Relaxed structures from a DFT study of Cl at the asymmetric 31° grain boundary (-5 -3 4)/(-3 2 1) in θ-CuAl2

They can include metastable forms and reference structures, such as a clean host or a free molecule. Learned potentials proposed many of the starting structures, and made any amorphous part.

A form of the boundary (Al152Cl8Cu76), relaxed in r2SCAN:
236
Lattice="9.7691 0 -0.0119 3.799 11.289 -0.0039 -1.9831 -7.854 32.0349" pbc="T T T"
Al 6.169 6.905 0.244
Al 10.494 5.019 0.268
Cu 4.95 4.676 0.369
Cu 11.749 10.321 0.388
Al 6.179 9.981 0.549
Al 10.506 8.096 0.558
Al 3.844 8.709 0.997
Al 9.275 10.591 0.99
Cu 1.251 2.705 1.17
Cu 8.051 8.385 1.152
Al 5.464 2.362 1.33
Al 9.818 0.46 1.384
Al 8.565 3.007 1.731
Cu 7.353 0.755 1.943
Al 3.098 1.11 1.857
Cu 4.352 6.379 1.948
Al 3.107 4.177 2.065
Al 8.592 6.068 2.125
Al 11.651 6.686 2.479
Al 6.257 4.815 2.598
Cu 10.43 4.414 2.797
Cu 7.44 10.115 2.765
Al 6.264 7.841 2.882
Al 11.683 9.736 2.87
Al 9.324 8.492 3.376
Al 5.03 10.371 3.403
Cu 6.82 2.539 3.481
Cu 3.813 8.157 3.453
Al 5.48 0.261 3.573
Al 1.193 2.079 3.621
Al 4.3 2.784 4.015
Al 8.611 0.851 4.204
Cu 9.907 6.262 4.337
Cu 3.05 0.66 4.441
Al 8.608 3.992 4.426
Al 4.444 5.859 4.426
Al 2.108 4.736 4.726
Al 7.471 6.42 4.822
Al 11.83 7.59 5.092
Cu 12.886 9.835 5.103
Cu 6.114 4.149 5.207
Al 7.507 9.628 5.222
Al 6.595 -1.141 5.558
Al 5.091 8.331 5.585
Al 6.391 1.608 5.685
Al 1.064 0.213 5.929
Al 9.488 7.624 6.447
Cl 2.466 3.718 6.725
Cl 9.066 3.663 6.702
Al 3.69 0.685 6.83
Cu 7.117 7.783 6.832
Cu 8.388 0.29 6.857
Al 5.87 5.834 6.962
Cu 4.698 -1.636 7.642
Al 3.561 9.417 7.569
Cu 2.196 -1.579 7.654
Al 5.978 3.287 7.716
Cu 7.138 -1.822 7.867
Al 6.038 0.394 8.077
Cl 3.938 6.191 8.086
Cl 10.276 6.176 8.066
Cu 0.88 0.354 8.422
Al 9.287 2.382 8.634
Al 2.221 2.401 8.768
Cu 4.55 2.05 9.298
Al 7.136 8.029 9.315
Al 3.358 -0.162 9.399
Al 8.357 -0.113 9.438
Cu 7.044 2.041 9.525
Al 12.103 8.358 9.769
Al 5.705 -1.929 9.999
Al 1.007 -1.776 9.978
Cu 3.355 4.016 10.232
Cu 8.268 4.057 10.155
Al 9.464 6.278 10.239
Al 4.566 6.216 10.388
Al 10.671 3.828 10.744
Al 5.786 3.811 10.801
Cu 7.046 6.019 10.83
Al 0.945 0.748 11.042
Cu 11.934 6.017 11.009
Al 5.732 0.67 11.09
Al 3.291 1.924 11.57
Al 8.305 2.003 11.6
Cu 5.849 7.955 11.619
Cu 10.679 7.917 11.721
Al 3.298 -1.124 11.857
Al 8.184 -1.142 11.896
Al 8.249 7.684 12.41
Cu 0.878 -1.39 12.492
Cu 5.737 -1.38 12.489
Al 3.407 7.686 12.461
Al 8.278 4.628 12.629
Al 3.428 4.612 12.674
Al 5.797 5.854 13.11
Al 10.629 5.845 13.166
Cu 4.54 0.572 13.308
Cu 9.429 0.552 13.276
Al 5.755 2.822 13.347
Al 10.646 2.829 13.317
Al 2.082 0.292 13.989
Al 6.968 0.289 14.007
Cu 3.308 2.506 14.06
Cu 8.211 2.502 14.055
Al 2.115 -2.79 14.179
Al 6.986 -2.798 14.214
Al 9.353 -1.564 14.686
Al 4.461 -1.544 14.709
Cu 7.024 4.451 14.843
Cu 2.13 4.448 14.868
Al 8.267 6.678 14.936
Al 3.375 6.668 14.95
Al 4.577 4.164 15.534
Al 9.458 4.159 15.541
Cu 5.826 6.39 15.608
Cu 10.696 6.387 15.637
Al 4.589 1.101 15.777
Al 9.48 1.096 15.762
Al 2.066 2.341 16.275
Al 6.957 2.336 16.26
Cu 5.72 -2.953 16.428
Cu 0.85 -2.95 16.4
Al 2.088 -0.722 16.496
Al 6.969 -0.727 16.503
Al 3.279 -3.241 17.101
Al 8.171 -3.231 17.086
Cu 4.522 -1.014 17.194
Cu 9.416 -1.011 17.169
Al 7.085 4.981 17.328
Al 2.193 5.001 17.351
Al 4.56 6.236 17.822
Al 9.431 6.228 17.858
Cu 3.335 0.935 17.982
Cu 8.238 0.931 17.977
Al 4.578 3.148 18.03
Al 9.464 3.145 18.047
Al 0.9 0.608 18.72
Al 5.791 0.615 18.689
Cu 7.006 2.865 18.729
Cu 2.117 2.885 18.761
Al 0.917 -2.408 18.871
Al 5.748 -2.417 18.927
Al 3.268 -1.191 19.408
Al 8.117 -1.175 19.363
Cu 5.809 4.817 19.547
Cu 10.668 4.827 19.545
Al 3.297 -4.247 19.626
Al 8.139 -4.249 19.576
Al 3.362 4.579 20.141
Al 8.248 4.561 20.18
Cu 0.867 -4.48 20.316
Cu 5.697 -4.518 20.418
Al 3.241 1.434 20.437
Al 8.255 1.513 20.466
Al 5.814 2.767 20.947
Cu -0.388 -2.58 21.027
Al 10.601 2.689 20.995
Cu 4.499 -2.582 21.207
Al 5.76 -0.373 21.236
Al 0.874 -0.391 21.293
Al 6.98 -2.779 21.649
Al 2.082 -2.841 21.798
Cu 8.191 -0.578 21.805
Cu 3.278 -0.62 21.882
Al 5.841 5.366 22.038
Al 10.539 5.213 22.059
Al -0.557 -4.921 22.268
Cu 4.502 1.396 22.512
Al 3.189 3.55 22.599
Al 8.188 3.599 22.638
Al 4.41 -4.592 22.721
Cu 6.995 1.387 22.739
Al 9.325 1.036 23.269
Al 2.259 1.056 23.403
Cu 10.666 3.083 23.615
Cl 7.608 -2.754 23.95
Cl 1.27 -2.739 23.971
Al 5.508 3.043 23.96
Cu 4.408 5.259 24.17
Al 5.568 0.15 24.321
Cu 9.35 5.016 24.383
Cu 6.848 5.073 24.395
Al 7.985 -5.979 24.468
Al 5.676 -2.397 25.075
Cu 4.429 -4.346 25.205
Al 7.856 2.753 25.207
Cu 3.158 3.148 25.18
Cl 9.08 -0.281 25.311
Cl 2.479 -0.226 25.335
Al 2.058 -4.187 25.59
Al 10.481 3.224 26.107
Al 5.155 1.829 26.351
Al 6.455 -4.894 26.452
Al 4.951 4.578 26.479
Al 4.039 -6.191 26.814
Cu 5.432 -0.711 26.83
Cu -1.341 -6.398 26.934
Al -0.284 -4.153 26.945
Al 4.075 -2.983 27.215
Al 9.438 -1.299 27.311
Al 7.102 -2.422 27.611
Al 2.938 -0.555 27.611
Cu 8.496 2.777 27.596
Cu 1.639 -2.825 27.699
Al 2.934 2.586 27.833
Al 7.246 0.653 28.022
Al 10.353 1.358 28.416
Al 6.066 3.176 28.464
Al 6.516 -6.934 28.634
Cu 7.733 -4.72 28.584
Cu 4.726 0.899 28.556
Al 2.221 -5.055 28.66
Al -0.137 -6.298 29.167
Al 5.282 -4.404 29.155
Cu 1.116 -0.977 29.24
Cu 4.106 -6.678 29.271
Al 5.289 -1.378 29.439
Al -0.105 -3.249 29.558
Al 2.954 -2.631 29.912
Al 8.439 -0.74 29.972
Cu 7.194 -2.942 30.089
Cu 4.193 2.682 30.094
Al 8.448 2.328 30.18
Al 2.981 0.43 30.306
Al 6.082 1.075 30.707
Al 1.728 2.977 30.653
Cu 3.495 -4.948 30.885
Cu 10.295 0.732 30.867
Al 2.271 -7.154 31.047
Al 7.702 -5.272 31.04
Al 5.367 -6.544 31.488
Al 1.04 -4.659 31.479
Cu -0.203 -6.884 31.648
Cu 6.596 -1.239 31.668
Al 5.376 -3.468 31.793
Al 1.052 -1.582 31.769

A form of the boundary (Al152Cl8Cu76), relaxed in r2SCAN:
236
Lattice="9.7691 0 0.0064 3.799 11.289 0.007 -2.0748 -7.8784 31.936" pbc="T T T"
Al 6.167 6.908 0.24
Al 10.487 5.027 0.278
Cu 4.954 4.677 0.354
Cu 11.749 10.318 0.376
Al 10.506 8.093 0.555
Al 6.177 9.98 0.566
Al 3.841 8.701 0.989
Al 9.27 10.584 0.986
Cu 1.255 2.713 1.177
Cu 8.049 8.382 1.165
Al 5.463 2.361 1.317
Al 9.818 0.457 1.383
Al 8.571 3.005 1.731
Cu 7.352 0.75 1.92
Al 3.102 1.115 1.867
Cu 4.355 6.375 1.939
Al 3.113 4.179 2.067
Al 8.573 6.074 2.153
Al 11.647 6.683 2.483
Al 6.245 4.805 2.602
Cu 10.424 4.427 2.808
Cu 7.437 10.106 2.78
Al 6.278 7.806 2.903
Al 11.676 9.725 2.852
Cu 3.803 8.143 3.448
Al 9.317 8.492 3.388
Al 5.033 10.358 3.398
Al 5.473 0.276 3.545
Cu 6.823 2.526 3.455
Al 1.206 2.101 3.628
Al 4.31 2.807 4.037
Al 8.629 0.851 4.165
Cu 3.052 0.674 4.438
Al 8.58 4.003 4.411
Al 4.47 5.848 4.43
Cu 9.862 6.265 4.354
Al 2.106 4.744 4.737
Al 7.325 6.336 4.981
Al 11.825 7.591 5.102
Cu 12.891 9.84 5.076
Cu 6.127 4.125 5.232
Al 7.507 9.63 5.239
Al 6.598 -1.129 5.512
Al 5.104 8.322 5.564
Al 6.417 1.616 5.661
Al 1.068 0.221 5.902
Al 9.459 7.649 6.41
Cl 9.169 3.621 6.643
Cu 8.399 0.28 6.821
Al 3.709 0.699 6.81
Cl 2.529 3.815 6.772
Cu 7.106 7.776 6.88
Al 3.576 9.391 7.536
Cu 2.2 -1.557 7.608
Cu 4.708 -1.609 7.619
Al 5.91 3.26 7.66
Cu 7.153 -1.846 7.796
Al 6.056 0.389 8.027
Al 6.664 5.745 8.048
Cl 4.298 6.181 8.009
Cl 10.271 6.196 8.037
Cu 0.873 0.351 8.389
Al 9.273 2.357 8.584
Al 2.218 2.407 8.711
Cu 4.548 2.047 9.277
Al 3.34 -0.135 9.371
Al 8.354 -0.14 9.394
Al 7.173 8.214 9.369
Cu 7.033 2.01 9.496
Al 12.11 8.306 9.716
Al 0.977 -1.764 9.946
Al 5.768 -1.895 9.955
Cu 8.225 4.072 10.028
Cu 3.338 4.011 10.196
Al 9.491 6.259 10.226
Al 4.51 6.238 10.312
Al 10.65 3.813 10.685
Cu 7.017 6.045 10.659
Al 5.763 3.808 10.767
Al 0.935 0.755 10.999
Cu 11.927 6.006 10.962
Al 5.733 0.673 11.066
Al 3.281 1.919 11.536
Al 8.299 2.019 11.546
Cu 5.828 7.95 11.579
Cu 10.685 7.915 11.691
Al 8.177 -1.163 11.848
Al 3.288 -1.125 11.819
Al 8.238 7.675 12.318
Cu 5.728 -1.387 12.446
Al 3.398 7.677 12.441
Cu 0.868 -1.387 12.451
Al 8.243 4.632 12.532
Al 3.42 4.613 12.635
Al 5.784 5.858 13.044
Al 10.602 5.831 13.107
Cu 9.409 0.548 13.222
Cu 4.526 0.563 13.271
Al 5.742 2.818 13.301
Al 10.634 2.822 13.261
Al 2.065 0.293 13.944
Al 6.959 0.286 13.957
Cu 3.298 2.501 14.019
Cu 8.198 2.505 13.996
Al 2.105 -2.802 14.124
Al 6.976 -2.803 14.167
Al 9.347 -1.572 14.638
Al 4.443 -1.554 14.663
Cu 2.108 4.442 14.814
Cu 7.014 4.456 14.775
Al 3.363 6.66 14.916
Al 8.246 6.684 14.864
Al 4.564 4.162 15.48
Al 9.438 4.154 15.491
Cu 5.815 6.385 15.565
Cu 10.671 6.379 15.579
Al 4.573 1.089 15.735
Al 9.462 1.091 15.704
Al 2.052 2.333 16.229
Al 6.941 2.334 16.199
Cu 0.844 -2.956 16.355
Cu 5.699 -2.961 16.369
Al 2.076 -0.731 16.443
Al 6.95 -0.738 16.454
Al 8.152 -3.236 17.017
Al 3.268 -3.261 17.069
Cu 9.407 -1.019 17.119
Cu 4.501 -1.033 17.158
Al 2.167 4.995 17.295
Al 7.071 4.978 17.271
Al 4.538 6.226 17.767
Al 9.409 6.225 17.81
Cu 3.316 0.918 17.938
Cu 8.216 0.922 17.914
Al 4.556 3.137 17.976
Al 9.45 3.131 17.989
Al 5.772 0.605 18.633
Al 0.881 0.602 18.672
Cu 2.105 2.875 18.712
Cu 6.988 2.861 18.663
Al 0.912 -2.407 18.827
Al 5.73 -2.435 18.889
Al 8.094 -1.19 19.298
Al 3.272 -1.208 19.401
Al 8.116 -4.254 19.492
Cu 5.786 4.81 19.487
Cu 10.646 4.81 19.483
Al 3.277 -4.252 19.615
Al 8.226 4.549 20.114
Al 3.337 4.586 20.085
Cu 0.829 -4.492 20.242
Cu 5.687 -4.526 20.354
Al 3.215 1.404 20.388
Al 8.233 1.505 20.398
Al 10.579 2.669 20.935
Al 5.781 2.75 20.868
Cu -0.413 -2.583 20.972
Al 0.864 -0.39 21.248
Al 5.751 -0.385 21.166
Cu 4.497 -2.622 21.274
Al 7.004 -2.814 21.622
Al 2.024 -2.835 21.707
Cu 8.176 -0.588 21.737
Cu 3.289 -0.648 21.905
Al 10.537 5.187 21.988
Al 5.746 5.318 21.978
Al -0.596 -4.883 22.217
Cu 4.481 1.413 22.438
Al 3.161 3.563 22.54
Al 4.341 -4.791 22.565
Al 8.175 3.559 22.562
Cu 6.966 1.376 22.657
Al 9.296 1.016 23.222
Al 2.241 1.066 23.349
Cu 10.642 3.072 23.545
Cl 1.244 -2.773 23.896
Cl 7.216 -2.758 23.925
Al 4.85 -2.321 23.886
Al 5.458 3.035 23.906
Cu 4.361 5.269 24.137
Al 5.604 0.163 24.274
Cu 6.807 5.032 24.315
Cu 9.315 4.98 24.326
Al 7.938 -5.967 24.398
Cu 4.408 -4.353 25.054
Al 7.805 2.724 25.124
Cu 3.115 3.143 25.112
Cl 8.985 -0.391 25.161
Cl 2.346 -0.198 25.291
Al 2.055 -4.225 25.523
Al 10.446 3.202 26.031
Al 5.098 1.807 26.273
Al 6.411 -4.899 26.369
Al 4.917 4.552 26.421
Al 4.007 -6.207 26.694
Cu 5.387 -0.701 26.702
Al -0.311 -4.168 26.831
Cu -1.377 -6.417 26.857
Al 4.189 -2.913 26.953
Al 9.408 -1.32 27.197
Al 7.044 -2.425 27.503
Al 2.935 -0.58 27.523
Cu 8.462 2.75 27.495
Cu 1.652 -2.841 27.579
Al 2.885 2.572 27.768
Al 7.205 0.617 27.897
Al 10.308 1.322 28.305
Al 6.041 3.147 28.388
Al 6.481 -6.935 28.535
Al 2.197 -5.068 28.545
Cu 7.711 -4.719 28.486
Cu 4.691 0.897 28.479
Al 5.236 -4.383 29.03
Al -0.162 -6.302 29.081
Cu 1.09 -1.003 29.125
Cu 4.078 -6.683 29.153
Al 5.269 -1.381 29.332
Al -0.133 -3.26 29.45
Al 2.942 -2.651 29.781
Al 8.401 -0.755 29.866
Cu 7.16 -2.952 29.994
Cu 4.163 2.673 30.013
Al 8.413 2.308 30.066
Al 2.943 0.419 30.202
Al 6.051 1.063 30.616
Al 1.696 2.967 30.55
Cu 3.465 -4.959 30.769
Cu 10.259 0.71 30.756
Al 2.244 -7.161 30.948
Al 7.673 -5.277 30.944
Al 5.337 -6.557 31.368
Al 1.009 -4.67 31.378
Cu -0.235 -6.895 31.558
Cu 6.56 -1.254 31.58
Al 5.347 -3.484 31.693
Al 1.027 -1.603 31.656

The guest in the perfect crystal (Al96ClCu48), relaxed in r2SCAN:
145
Lattice="12.9551 0 0 -0.4446 12.9475 0 -6.393 -6.3407 12.3674" pbc="T T T"
Al 3.428 2.208 0.25
Al 7.594 6.519 0.263
Al 11.749 10.844 0.282
Cu 8.563 0.081 0.404
Cu -0.204 4.388 0.411
Cu 3.971 8.703 0.417
Al 6.261 3.625 0.537
Al 1.653 12.269 0.548
Al 10.41 7.901 0.679
Al 6.265 0.977 1.032
Al 10.429 5.258 1.04
Al 1.648 9.601 1.045
Cu -0.207 0.224 1.184
Cu 3.961 4.528 1.158
Cu 8.118 8.843 1.181
Al 9.098 2.405 1.319
Al 0.321 6.72 1.329
Al 4.502 11.037 1.315
Al 11.763 2.499 1.807
Al 2.976 6.805 1.792
Al 7.156 11.122 1.796
Cu 3.963 0.359 1.935
Cu 8.122 4.667 1.938
Cu -0.656 8.994 1.959
Al 10.431 -0.404 2.087
Al 1.65 3.916 2.069
Al 5.822 8.226 2.093
Al 1.643 1.257 2.562
Al 5.82 5.574 2.568
Al 9.986 9.897 2.583
Cu 8.123 0.5 2.713
Cu -0.662 4.817 2.717
Cu 3.514 9.143 2.71
Al 4.495 2.687 2.84
Al 8.655 7 2.862
Al -0.135 11.32 2.862
Al 2.966 -1.531 3.33
Al 7.143 2.777 3.337
Al -1.64 7.097 3.359
Cu -0.672 0.647 3.491
Cu 3.511 4.97 3.464
Cu 7.677 9.286 3.486
Al 5.816 -0.105 3.626
Al 9.992 4.206 3.619
Al 1.198 8.518 3.628
Al 9.989 1.541 4.112
Al 1.203 5.868 4.106
Al 5.373 10.192 4.11
Cu 3.503 0.783 4.24
Cu 7.684 5.113 4.246
Cu -1.111 9.427 4.268
Al 8.659 -1.339 4.392
Al -0.162 2.972 4.393
Al 4.039 7.297 4.376
Al 2.49 3.041 4.741
Al -1.644 -1.254 4.891
Al 6.706 7.387 4.876
Cu 7.686 0.926 5.022
Cu -1.111 5.261 5.021
Cu 3.056 9.583 5.004
Al 5.377 4.477 5.146
Al 1.2 0.176 5.161
Al 9.543 8.812 5.173
Al 5.374 1.836 5.639
Al 1.192 -2.476 5.654
Al 9.539 6.159 5.655
Cu -1.115 1.061 5.801
Al 8.301 3.241 5.827
Cu 3.072 5.406 5.786
Cu 7.244 9.723 5.789
Al 4.043 -1.054 5.922
Al -0.577 7.588 5.943
Al 6.706 -0.964 6.423
Al -2.052 3.352 6.436
Al 2.069 7.698 6.392
Cu -1.113 -3.089 6.578
Cu 3.066 1.21 6.565
Cu 7.232 5.548 6.566
Al -3.414 0.454 6.717
Al 0.689 4.815 6.695
Al 4.931 9.157 6.68
Al 4.941 6.555 7.096
Al -3.405 -2.193 7.209
Al 0.685 2.092 7.203
Cu 3.056 -2.947 7.323
Cu 7.236 1.353 7.345
Al 2.982 3.518 7.308
Cu -1.56 5.697 7.347
Al -0.585 -0.778 7.488
Al 7.795 7.894 7.461
Al 2.068 -0.712 7.953
Al 6.894 3.65 8.044
Al -2.515 7.967 7.986
Cu 7.254 -2.805 8.109
Cu -1.557 1.49 8.13
Cu 2.539 5.902 8.089
Al 0.748 -3.55 8.249
Al 4.946 0.604 8.191
Al -3.79 5.096 8.283
Al 4.931 -1.965 8.757
Al -3.791 2.384 8.792
Al 0.281 6.761 8.766
Cu -1.548 -2.666 8.899
Cu 2.537 1.564 8.893
Cl 4.701 3.804 8.892
Cu 6.876 6.049 8.899
Al 7.797 -0.516 9.028
Al -1.075 3.833 9.039
Al 3.13 8.211 9.001
Al 6.291 -4.643 9.516
Al -2.514 -0.401 9.54
Al 1.497 3.935 9.595
Cu 2.606 -2.534 9.663
Cu 6.872 1.711 9.705
Cu -1.989 6.128 9.683
Al -3.844 -3.263 9.811
Al 0.283 1.012 9.835
Al 4.474 5.985 9.753
Al 0.308 -1.633 10.308
Al -4.273 7.04 10.335
Cu 6.808 -2.391 10.45
Cu 2.166 6.248 10.448
Cu -1.987 1.924 10.467
Al 4.476 2.07 10.475
Al -1.011 -4.504 10.585
Al 3.126 -0.271 10.585
Al -5.519 4.138 10.706
Al 1.641 -4.425 11.078
Al 5.841 -0.178 11.095
Al -2.907 4.216 11.106
Cu -1.985 -2.241 11.216
Cu 2.169 2.08 11.223
Cu 6.359 6.393 11.23
Al 4.485 -2.965 11.362
Al -4.271 1.307 11.401
Al -0.13 5.643 11.368
Al -4.29 -1.341 11.853
Al -0.131 2.977 11.866
Al 4.462 -5.566 11.967
Cu 2.164 -2.105 11.993
Cu 6.355 2.226 12.006
Cu -2.423 6.548 12.001
Al -5.624 -4.226 12.142
Al -1.458 0.085 12.138
Al 2.714 4.411 12.154
